Relaxed structures: Pnma SrTa2O6(100) on Fd-3m Ge(110)

1 cell of SrTa2O6(100) on 2 of Ge(110), with [001] along [001]; the film is strained by +5.0% and +0.9% in the plane and −1.5% along its normal. The learned potential PET-MAD placed the film on the substrate, for up to three pairs of terminations. DFT then relaxed up to 6 Å on each side of the interface, with the rest of the substrate held and the rest of the film rigid, and the same atoms of each slab alone.

The interface (44 Ge, 4 H, 48 O, 8 Sr and 16 Ta atoms), relaxed in r2SCAN+rVV10:
120
Lattice="0 5.658 0 -8.0016 0 0 0 0 57.6" pbc="T T F"
H -7.991 1.942 6.699
H -3.99 1.942 6.699
H -6 5.136 6.695
H -1.999 5.136 6.695
Ge -7.998 2.852 7.941
Ge -3.997 2.852 7.941
Ge -5.997 4.229 7.941
Ge -1.997 4.229 7.941
Ge -5.998 0.001 9.912
Ge -1.997 0.001 9.912
Ge -7.998 1.418 9.912
Ge -3.997 1.418 9.912
Ge -8 2.829 11.915
Ge -3.999 2.829 11.915
Ge -5.999 4.246 11.914
Ge -1.998 4.246 11.914
Ge -6.001 0 13.915
Ge -2 0 13.915
Ge -4.001 1.415 13.915
Ge 0 1.415 13.915
Ge -4.001 2.829 15.915
Ge 0 2.829 15.915
Ge -6.001 4.244 15.915
Ge -2 4.244 15.915
Ge -6.001 0 17.916
Ge -2 0 17.916
Ge -4.001 1.415 17.916
Ge 0 1.415 17.916
Ge -4.001 2.829 19.916
Ge 0 2.829 19.916
Ge -6.001 4.244 19.916
Ge -2 4.244 19.916
Ge -6.001 0 21.917
Ge -2 0 21.917
Ge -4.001 1.415 21.917
Ge 0 1.415 21.917
Ge -4.003 2.825 23.932
Ge -0.01 2.825 23.93
Ge -6.006 4.231 23.911
Ge -2.008 4.253 23.921
Ge -7.986 1.363 25.915
Ge -4.041 1.377 25.925
Ge -6.006 5.594 25.937
Ge -2.017 5.648 25.941
Ge -7.918 3.051 27.703
Ge -4.117 3.022 27.762
Ge -2.032 4.285 27.967
Ge -6.032 4.584 28.183
O -7.882 2.228 29.537
O -3.883 2.189 29.559
Sr -1.805 0.752 30.11
Ta -7.668 3.284 31.057
Ta -3.776 3.255 31.088
O -5.824 3.529 31.133
O -1.88 3.041 31.238
O -0.115 5.121 31.589
O -3.607 5.159 31.572
O -7.609 2.177 32.585
O -4.123 2.181 32.613
O -5.852 0.023 33.276
Ta -7.702 0.318 33.285
Ta -3.684 0.367 33.29
O -1.846 0.739 33.366
Sr -5.841 3.122 34.404
O -3.632 4.512 34.542
O -0.058 4.516 34.545
O -7.628 1.326 35.08
O -4.069 1.326 35.089
Sr -1.849 2.712 35.238
O -5.841 5.022 36.247
O -1.825 0.221 36.414
Ta -7.99 5.542 36.371
Ta -4.036 5.475 36.355
O -3.475 3.718 37.13
O -0.184 3.704 37.123
O -7.483 0.89 37.937
O -4.184 0.875 37.944
Ta -0.035 2.647 38.714
Ta -3.99 2.714 38.697
O -5.824 3.05 38.664
O -1.839 2.193 38.823
Sr -5.852 5.542 39.831
O -3.627 4.157 39.986
O -0.066 4.156 39.977
O -7.63 1.681 40.509
O -4.072 1.682 40.501
Sr -1.852 0.293 40.654
O -5.859 3.638 41.67
O -1.873 2.785 41.833
Ta -3.711 3.125 41.791
Ta -7.667 3.187 41.776
O -3.518 4.965 42.54
O -0.215 4.95 42.545
O -7.515 2.135 43.366
O -4.215 2.122 43.361
Ta -7.714 0.295 44.118
Ta -3.668 0.36 44.134
O -5.875 5.615 44.073
O -1.859 0.805 44.245
Sr -5.849 3.119 45.251
O -3.631 4.512 45.398
O -0.074 4.51 45.404
O -7.62 1.316 45.938
O -4.068 1.324 45.951
Sr -1.858 2.712 46.047
O -5.847 5.056 47.098
O -1.836 0.241 47.199
Ta -4.032 5.461 47.21
Ta -0.019 5.515 47.204
O -3.451 3.704 47.844
O -0.199 3.679 47.851
O -7.559 0.611 48.95
O -4.142 0.589 48.974
O -5.821 2.752 49.007
Ta -3.903 2.542 49.304
Ta -0.021 2.493 49.332
O -1.88 2.187 49.401
Sr -5.9 4.89 50.353
O -7.692 3.347 50.872
O -4.018 3.428 50.854

The strained slab of Pnma SrTa2O6(100) alone (48 O, 8 Sr and 16 Ta atoms), relaxed in r2SCAN+rVV10:
72
Lattice="0 5.658 0 -8.0016 0 0 0 0 34.56" pbc="T T F"
O -0.084 2.44 6.652
O -3.723 2.47 6.664
Sr -1.913 0.93 7.128
O -5.926 3.627 8.101
Ta -7.959 3.289 8.223
Ta -4.074 3.319 8.199
O -1.864 3.055 8.543
O -3.579 5.201 8.558
O -0.167 5.24 8.557
O -7.487 2.144 9.683
O -4.26 2.123 9.671
Ta -7.678 0.305 10.299
Ta -3.675 0.361 10.325
O -5.856 5.567 10.309
O -1.861 0.757 10.413
Sr -5.869 3.099 11.504
O -3.633 4.496 11.572
O -0.081 4.505 11.573
O -7.631 1.305 12.112
O -4.073 1.304 12.12
Sr -1.853 2.69 12.27
O -5.845 5 13.279
O -1.829 0.199 13.445
Ta -7.994 5.52 13.402
Ta -4.04 5.454 13.386
O -3.479 3.697 14.162
O -0.188 3.682 14.155
O -7.487 0.869 14.968
O -4.188 0.854 14.976
Ta -0.039 2.626 15.745
Ta -3.994 2.693 15.728
O -5.828 3.029 15.695
O -1.843 2.172 15.855
Sr -5.856 5.521 16.863
O -3.631 4.136 17.018
O -0.069 4.135 17.009
O -7.634 1.66 17.54
O -4.076 1.661 17.532
Sr -1.855 0.271 17.685
O -5.862 3.617 18.702
Ta -3.715 3.104 18.823
Ta -7.671 3.166 18.808
O -1.877 2.763 18.865
O -3.521 4.943 19.572
O -0.219 4.929 19.576
O -7.518 2.113 20.397
O -4.218 2.101 20.393
Ta -7.718 0.274 21.149
O -5.879 5.594 21.105
Ta -3.672 0.339 21.166
O -1.863 0.783 21.277
Sr -5.853 3.098 22.283
O -3.634 4.49 22.429
O -0.078 4.489 22.436
O -7.624 1.294 22.97
O -4.071 1.303 22.983
Sr -1.861 2.691 23.079
O -5.85 5.035 24.13
O -1.84 0.22 24.231
Ta -4.035 5.439 24.242
Ta -0.023 5.493 24.236
O -3.455 3.683 24.876
O -0.203 3.657 24.882
O -7.562 0.589 25.982
O -4.146 0.568 26.006
O -5.825 2.73 26.039
Ta -3.907 2.52 26.335
O -1.883 2.166 26.432
Ta -0.025 2.472 26.364
Sr -5.904 4.869 27.385
O -7.696 3.325 27.904
O -4.021 3.407 27.886
